Relaxed structures: Fm-3m ThO2(110) on Ia-3 Pr2O3(110)

4 cells of ThO2(110) on 1 of Pr2O3(110), with [1-11] along [1-1-1]; the film is strained by +0.3% and +0.3% in the plane and −0.2% along its normal. The learned potential PET-MAD placed the film on the substrate, for up to three pairs of terminations. DFT then relaxed up to 6 Å on each side of the interface, with the rest of the substrate held and the rest of the film rigid, and the same atoms of each slab alone.

The interface (140 O, 40 Pr and 40 Th atoms), relaxed in r2SCAN+rVV10:
220
Lattice="9.7133 0 0 -3.2378 9.1578 0 0 0 51.2" pbc="T T F"
Pr 4.693 0.283 6.715
O 4.085 2.521 6.733
O 0.867 4.52 6.671
Pr 1.647 2.365 6.949
O 7.062 6.357 6.862
Pr 4.906 6.928 6.932
O 2.628 7.421 6.934
Pr -1.375 4.418 7.117
O -0.674 2.063 7.196
O 2.555 0.045 7.277
Pr 1.79 5.714 8.465
O 5.583 8.238 8.646
O 5.569 0.909 8.728
O 4.281 5.608 8.664
Pr -1.758 7.761 8.768
Pr 4.701 3.24 8.861
O 2.217 3.319 8.989
O 7.061 3.578 8.963
O -0.553 5.709 8.951
Pr 7.961 1.298 9.084
O 2.2 6.82 10.627
O -0.776 9.086 10.566
Pr 4.681 6.99 10.655
O -0.521 2.432 10.798
Pr 4.858 0.016 10.879
Pr -1.594 4.591 10.866
O 7.032 6.737 10.918
Pr 1.812 2.179 11.082
O 4.275 2.362 11.081
O 7.283 0.047 11.166
Pr -1.425 7.876 12.643
O 7.006 3.417 12.715
O 4.284 5.888 12.731
O -0.531 5.571 12.813
Pr 8.288 1.419 12.88
O 2.192 3.646 12.948
Pr 1.813 5.998 12.88
O 0.886 0.876 13.046
O 0.886 8.291 13.03
Pr 4.663 3.571 13.118
O 4.124 9.149 14.548
Pr 7.9 4.716 14.625
O -2.462 7.107 14.646
O 4.013 1.982 14.765
Pr 1.619 2.289 14.863
Pr 4.857 6.868 14.863
O -0.775 2.597 14.961
O 2.462 6.63 15.081
Pr 1.813 9.021 15.101
O 5.59 4.588 15.179
Pr 8.288 1.008 16.608
O 2.352 3.703 16.68
O -0.886 5.446 16.696
O 1.046 0.933 16.778
Pr 4.663 3.16 16.846
Pr -1.813 7.739 16.846
O 0.531 8.165 16.913
O 5.945 1.162 17.012
O 5.43 7.848 16.996
Pr 1.425 5.861 17.084
O 5.7 4.51 18.513
O 8.667 2.242 18.611
Pr 1.425 2.427 18.591
O 2.707 7.003 18.731
Pr 4.857 0 18.829
Pr -1.619 4.579 18.829
O 3.769 2.155 18.927
O -2.192 6.916 19.046
O 0.775 4.648 19.144
Pr 5.051 6.731 19.066
O 1.063 1.277 20.631
Pr 5.066 3.287 20.582
O 0.528 8.004 20.672
O 5.954 0.978 20.759
Pr 8.302 1.394 20.798
O 7.375 3.693 20.95
Pr 1.806 6.01 20.856
O 5.413 8.205 20.909
O 4.108 5.445 20.994
Pr -1.827 8.129 21.063
O 0.905 4.575 22.54
Pr 4.663 0.14 22.588
O 4.097 2.558 22.613
Pr 1.696 2.311 22.718
O 7.223 6.548 22.712
Pr 4.799 6.824 22.837
O 9.004 1.976 22.991
Pr -1.404 4.421 22.997
O 2.421 7.185 22.965
O 2.359 0.029 23.119
Pr 1.726 5.494 24.741
O 5.514 0.839 24.766
O 7.162 3.477 24.799
O 4.167 5.55 24.756
Pr -1.801 7.76 24.774
O 5.589 8.111 24.76
Pr 7.869 1.147 24.929
O 2.231 3.144 24.877
Pr 4.753 3.255 24.905
O -0.667 5.743 24.913
O -0.836 9.103 26.622
O -0.744 2.169 26.714
Th 4.805 6.791 26.742
O 2.318 6.883 26.666
Th 8.076 4.538 26.783
O 7.179 6.758 26.839
O 4.035 2.21 26.901
Th 1.645 2.284 26.928
O 0.81 4.467 26.913
O 5.648 4.529 26.907
Th 1.618 9.138 26.892
O 3.963 9.083 26.926
Th 1.584 5.692 28.747
O 3.98 5.725 28.74
Th -1.664 7.946 28.743
O 0.816 1.083 28.797
O 5.647 1.109 28.811
Th 8.092 1.078 28.785
O 2.44 3.392 28.821
Th 4.873 3.42 28.789
O 7.327 3.36 28.765
O -0.837 5.7 28.767
O 0.77 7.986 28.77
O 5.659 7.969 28.78
O 0.792 4.546 30.739
Th 8.095 4.539 30.744
O 5.662 4.555 30.736
Th 4.837 6.838 30.736
O 7.274 6.83 30.737
Th 1.615 2.243 30.776
O 4.038 2.248 30.78
O 8.904 2.245 30.761
O 2.408 6.84 30.751
O -0.823 9.112 30.753
Th 1.595 9.12 30.768
O 4.039 9.118 30.75
O 0.797 1.104 32.719
O 5.655 1.107 32.72
Th 8.083 1.106 32.719
O 2.417 3.397 32.72
Th 4.845 3.395 32.719
O 7.272 3.393 32.719
O -0.821 5.686 32.72
Th 1.607 5.685 32.719
O 4.034 5.683 32.719
Th -1.631 7.974 32.719
O 0.797 7.972 32.719
O 5.655 7.976 32.72
O 4.034 2.248 34.691
Th 1.607 2.25 34.692
O 8.893 2.252 34.692
O 0.797 4.538 34.691
O 5.655 4.542 34.692
Th 8.083 4.54 34.692
O 2.417 6.831 34.692
Th 4.845 6.829 34.692
O 7.272 6.827 34.691
O -0.821 9.12 34.692
Th 1.607 9.119 34.692
O 4.034 9.117 34.691
O 0.797 1.104 36.663
O 5.655 1.107 36.664
Th 8.083 1.106 36.664
O 2.417 3.397 36.664
Th 4.845 3.395 36.664
O 7.272 3.393 36.663
O -0.821 5.686 36.664
Th 1.607 5.685 36.664
O 4.034 5.683 36.663
Th -1.631 7.974 36.664
O 0.797 7.972 36.663
O 5.655 7.976 36.664
O 4.034 2.248 38.635
Th 1.607 2.25 38.636
O 8.893 2.252 38.636
O 0.797 4.538 38.635
O 5.655 4.542 38.636
Th 8.083 4.54 38.636
O 2.417 6.831 38.636
Th 4.845 6.829 38.636
O 7.272 6.827 38.635
O -0.821 9.12 38.636
Th 1.607 9.119 38.636
O 4.034 9.117 38.635
O 0.794 1.102 40.601
O 5.653 1.108 40.598
Th 8.083 1.105 40.578
O 2.415 3.397 40.598
Th 4.845 3.395 40.578
O 7.269 3.392 40.601
O -0.823 5.686 40.598
Th 1.607 5.684 40.578
O 4.031 5.681 40.601
Th -1.63 7.974 40.578
O 0.794 7.971 40.601
O 5.653 7.976 40.598
O 8.88 2.233 42.568
O 4.043 2.261 42.569
O 5.642 4.522 42.568
O 0.805 4.551 42.569
O 2.405 6.812 42.568
O 7.281 6.84 42.569
O -0.833 9.101 42.568
O 4.043 9.13 42.569
Th 1.606 2.249 42.697
Th 8.082 4.539 42.697
Th 4.844 6.828 42.697
Th 1.606 9.118 42.697
Th 8.084 1.102 44.357
Th 4.846 3.391 44.357
Th 1.608 5.681 44.357
Th -1.63 7.97 44.357
O 0.743 1.034 44.464
O 5.697 1.174 44.464
O 7.219 3.323 44.464
O 2.459 3.464 44.464
O 3.981 5.613 44.464
O -0.779 5.753 44.464
O 0.743 7.902 44.464
O 5.697 8.043 44.464

The strained slab of Fm-3m ThO2(110) alone (80 O and 40 Th atoms), relaxed in r2SCAN+rVV10:
120
Lattice="9.7133 0 0 -3.2378 9.1578 0 0 0 30.72" pbc="T T F"
O 2.475 0.041 6.562
O 3.995 2.191 6.561
O -0.763 2.331 6.562
O 0.757 4.48 6.561
O 5.713 4.62 6.562
O 7.233 6.769 6.561
O 2.475 6.91 6.562
O 3.995 9.059 6.561
Th 1.617 2.26 6.663
Th 8.093 4.55 6.663
Th 4.855 6.839 6.663
Th 1.617 9.128 6.663
Th 8.092 1.116 8.372
Th 4.854 3.405 8.372
Th 1.617 5.695 8.372
Th -1.621 7.984 8.372
O 0.814 1.126 8.464
O 5.657 1.106 8.464
O 2.419 3.395 8.464
O 7.29 3.415 8.464
O -0.819 5.685 8.464
O 4.052 5.705 8.464
O 0.814 7.994 8.464
O 5.657 7.974 8.464
O 4.043 2.259 10.435
O 8.904 2.263 10.435
O 0.806 4.548 10.435
O 5.666 4.552 10.435
O 2.428 6.842 10.435
O 7.281 6.837 10.435
O -0.81 9.131 10.435
O 4.043 9.127 10.435
Th 1.617 2.261 10.467
Th 8.092 4.55 10.467
Th 4.855 6.84 10.467
Th 1.617 9.129 10.467
O 0.807 1.114 12.402
O 5.665 1.118 12.402
Th 8.092 1.116 12.402
O 2.427 3.407 12.402
Th 4.855 3.405 12.402
O 7.282 3.404 12.402
O -0.811 5.697 12.402
Th 1.617 5.695 12.402
O 4.044 5.693 12.402
Th -1.621 7.984 12.402
O 0.807 7.982 12.402
O 5.665 7.986 12.402
Th 1.617 2.261 14.374
O 4.044 2.259 14.374
O 8.902 2.263 14.375
O 0.807 4.548 14.374
O 5.665 4.552 14.375
Th 8.092 4.55 14.374
O 2.427 6.841 14.375
Th 4.855 6.84 14.374
O 7.282 6.838 14.374
O -0.811 9.131 14.375
Th 1.617 9.129 14.374
O 4.044 9.127 14.374
O 0.807 1.114 16.346
O 5.665 1.118 16.347
Th 8.092 1.116 16.346
O 2.427 3.407 16.347
Th 4.855 3.405 16.346
O 7.282 3.404 16.346
O -0.811 5.697 16.347
Th 1.617 5.695 16.346
O 4.044 5.693 16.346
Th -1.621 7.984 16.346
O 0.807 7.982 16.346
O 5.665 7.986 16.347
Th 1.617 2.261 18.318
O 4.044 2.259 18.318
O 8.902 2.263 18.319
O 0.807 4.548 18.318
O 5.665 4.552 18.319
Th 8.092 4.55 18.318
O 2.427 6.841 18.319
Th 4.855 6.84 18.318
O 7.282 6.838 18.318
O -0.811 9.131 18.319
Th 1.617 9.129 18.318
O 4.044 9.127 18.318
O 0.803 1.113 20.284
O 5.663 1.118 20.281
Th 8.093 1.116 20.26
O 2.425 3.407 20.281
Th 4.855 3.405 20.26
O 7.279 3.402 20.284
O -0.813 5.697 20.281
Th 1.617 5.695 20.26
O 4.041 5.691 20.284
Th -1.621 7.984 20.26
O 0.804 7.981 20.284
O 5.663 7.986 20.281
O 8.89 2.244 22.25
O 4.053 2.272 22.252
O 5.652 4.533 22.25
O 0.815 4.561 22.252
O 2.414 6.822 22.25
O -2.423 6.85 22.252
O -0.823 9.112 22.25
O 4.053 9.14 22.252
Th 1.616 2.26 22.38
Th 8.092 4.549 22.38
Th 4.854 6.839 22.38
Th 1.616 9.128 22.38
Th 8.094 1.112 24.039
Th 4.856 3.402 24.039
Th 1.618 5.691 24.039
Th -1.62 7.981 24.039
O 0.753 1.044 24.147
O 5.707 1.185 24.147
O 7.229 3.334 24.147
O 2.469 3.474 24.147
O 3.991 5.623 24.147
O -0.769 5.763 24.147
O 0.753 7.913 24.147
O 5.707 8.053 24.147

The interface (140 O, 40 Pr and 40 Th atoms), relaxed in r2SCAN+rVV10:
220
Lattice="9.7133 0 0 -3.2378 9.1578 0 0 0 51.2" pbc="T T F"
Pr 1.831 5.555 6.687
O 5.508 0.887 6.763
O 5.801 8.458 6.787
Pr 4.645 3.156 6.921
O 4.161 5.484 6.862
Pr -1.797 7.779 6.912
O -0.451 5.91 6.983
Pr 7.79 1.261 7.106
O 2.131 3.393 7.088
O 6.869 3.48 7.193
Pr 4.704 6.978 8.514
O -0.818 9.1 8.459
O 2.193 6.778 8.605
Pr -1.568 4.563 8.75
O -0.578 2.375 8.754
O 7.086 6.776 8.837
Pr 1.596 9.155 8.817
O 7.221 0.102 9.091
Pr 1.749 2.193 9.071
O 4.24 2.357 9.066
Pr -1.449 7.882 10.647
O 7.031 3.436 10.684
O 4.31 5.918 10.676
Pr 8.248 1.405 10.844
O -0.545 5.603 10.787
O 2.204 3.648 10.936
Pr 1.805 5.985 10.857
O 0.868 0.888 11.004
O 0.865 8.288 10.994
Pr 4.689 3.571 11.065
O 4.124 9.149 12.547
Pr 7.9 4.716 12.625
O -2.462 7.107 12.645
O 4.013 1.982 12.765
Pr 1.619 2.289 12.863
Pr 4.857 6.868 12.863
O -0.775 2.597 12.961
O 2.462 6.63 13.08
Pr 1.813 9.021 13.101
O 5.59 4.588 13.178
Pr 8.288 1.008 14.608
O 2.352 3.703 14.68
O -0.886 5.446 14.696
O 1.046 0.933 14.778
Pr 4.663 3.16 14.845
Pr -1.813 7.739 14.845
O 0.531 8.165 14.913
O 5.945 1.162 15.011
O 5.43 7.848 14.995
Pr 1.425 5.861 15.083
O 5.7 4.51 16.513
O 8.667 2.242 16.611
Pr 1.425 2.427 16.59
O 2.707 7.003 16.73
Pr 4.857 0 16.828
Pr -1.619 4.579 16.828
O 3.769 2.155 16.926
O -2.192 6.916 17.046
O 0.775 4.648 17.144
Pr 5.051 6.731 17.066
Pr 5.051 3.297 18.573
O 0.531 7.996 18.645
O 5.945 0.993 18.743
O 1.046 1.309 18.661
Pr 8.288 1.419 18.811
Pr 1.813 5.998 18.811
O 5.43 8.225 18.879
O 7.361 3.712 18.961
O 4.124 5.455 18.977
Pr -1.813 8.15 19.049
O 3.992 2.527 20.55
O 0.886 4.589 20.482
Pr 4.648 0.137 20.567
O 7.265 6.564 20.717
Pr 1.605 2.303 20.772
Pr 4.866 6.866 20.836
O 2.475 7.19 20.905
O 8.933 2.051 21.002
Pr -1.414 4.444 21.033
O 2.342 0.02 21.153
Pr 1.839 5.623 22.574
O 5.519 0.855 22.655
Pr 4.64 3.179 22.723
O 5.616 8.254 22.66
O 6.99 3.577 22.84
O 4.289 5.524 22.759
Pr -1.805 7.716 22.818
O 2.135 3.293 22.895
Pr 7.84 1.241 22.964
O -0.51 5.712 22.965
O -0.879 9.037 24.645
O -0.665 2.303 24.731
Pr 8.096 4.543 24.747
O 2.172 6.716 24.704
Pr 4.715 7.008 24.709
Pr 4.843 0.023 24.913
O 7.213 0.043 24.928
Pr 1.723 2.12 24.911
O 4.191 2.407 24.878
O 7.063 6.662 24.856
O 2.302 3.484 26.741
O 7.13 3.467 26.688
O -0.658 5.622 26.679
O 4.103 5.649 26.692
Th -1.672 7.937 26.707
Th 8.086 1.125 26.772
Th 1.665 5.8 26.836
O 5.644 8.046 26.833
O 0.806 1.036 26.859
O 5.627 1.143 26.906
Th 4.788 3.373 26.897
O 0.754 7.992 26.864
O 8.864 2.313 28.718
Th 8.093 4.563 28.714
O -2.401 6.811 28.679
O 2.462 6.851 28.728
Th 4.879 6.87 28.716
Th 1.562 2.259 28.757
O 3.971 2.301 28.765
O 0.801 4.585 28.788
O 5.651 4.563 28.789
O -0.831 9.14 28.793
Th 1.584 9.142 28.773
O 4.041 9.149 28.779
O 0.766 1.138 30.717
O 5.636 1.145 30.731
Th 8.066 1.132 30.72
O 2.408 3.416 30.742
Th 4.838 3.437 30.748
O 7.276 3.417 30.715
O -0.84 5.709 30.712
Th 1.605 5.695 30.736
O 4.026 5.712 30.731
Th -1.628 7.994 30.71
O 0.803 7.976 30.733
O 5.675 7.983 30.699
Th 1.601 2.275 32.692
O 4.029 2.273 32.692
O 8.887 2.277 32.693
O 0.791 4.562 32.692
O 5.649 4.566 32.693
Th 8.077 4.564 32.692
O 2.411 6.855 32.693
Th 4.839 6.854 32.692
O 7.267 6.852 32.692
O -0.826 9.145 32.693
Th 1.601 9.143 32.692
O 4.029 9.141 32.692
O 0.791 1.128 34.664
O 5.649 1.132 34.665
Th 8.077 1.13 34.664
O 2.411 3.421 34.665
Th 4.839 3.42 34.664
O 7.267 3.418 34.664
O -0.826 5.711 34.665
Th 1.602 5.709 34.664
O 4.029 5.707 34.664
Th -1.636 7.998 34.664
O 0.791 7.997 34.664
O 5.649 8 34.665
Th 1.601 2.275 36.636
O 4.029 2.273 36.636
O 8.887 2.277 36.637
O 0.791 4.562 36.636
O 5.649 4.566 36.637
Th 8.077 4.564 36.636
O 2.411 6.855 36.637
Th 4.839 6.854 36.636
O 7.267 6.852 36.636
O -0.826 9.145 36.637
Th 1.601 9.143 36.636
O 4.029 9.141 36.636
O 0.791 1.128 38.608
O 5.649 1.132 38.609
Th 8.077 1.13 38.608
O 2.411 3.421 38.609
Th 4.839 3.42 38.608
O 7.267 3.418 38.608
O -0.826 5.711 38.609
Th 1.602 5.709 38.608
O 4.029 5.707 38.608
Th -1.636 7.998 38.608
O 0.791 7.997 38.608
O 5.649 8 38.609
Th 1.602 2.275 40.55
O 4.026 2.271 40.574
O 8.885 2.277 40.571
O 0.788 4.561 40.574
O 5.647 4.566 40.571
Th 8.077 4.564 40.55
O 2.41 6.856 40.571
Th 4.84 6.853 40.55
O 7.264 6.85 40.574
O -0.828 9.145 40.571
Th 1.602 9.143 40.55
O 4.026 9.14 40.574
O 0.799 1.141 42.542
O 5.637 1.113 42.54
O 2.399 3.402 42.54
O 7.275 3.43 42.542
O -0.839 5.692 42.54
O 4.037 5.72 42.542
O 0.799 8.009 42.542
O 5.637 7.981 42.54
Th 8.076 1.129 42.67
Th 4.839 3.418 42.67
Th 1.601 5.708 42.67
Th -1.637 7.997 42.67
Th 1.602 2.271 44.329
Th 8.078 4.56 44.329
Th 4.84 6.85 44.329
Th 1.602 9.139 44.329
O 2.454 0.054 44.437
O 3.976 2.203 44.437
O -0.784 2.343 44.437
O 0.738 4.493 44.437
O 5.691 4.633 44.437
O 7.214 6.782 44.437
O 2.453 6.922 44.437
O 3.976 9.072 44.437
